Relaxed crystal structures

CrRhPt2 (P4/mmm), relaxed in PBE:
{"group": "P4/mmm", "cell": {"a": 3.864, "c": 3.885}, "sites": [["Cr", "1a", 0, 0, 0], ["Rh", "1c", 0.5, 0.5, 0], ["Pt", "2e", 0, 0.5, 0.5]]}
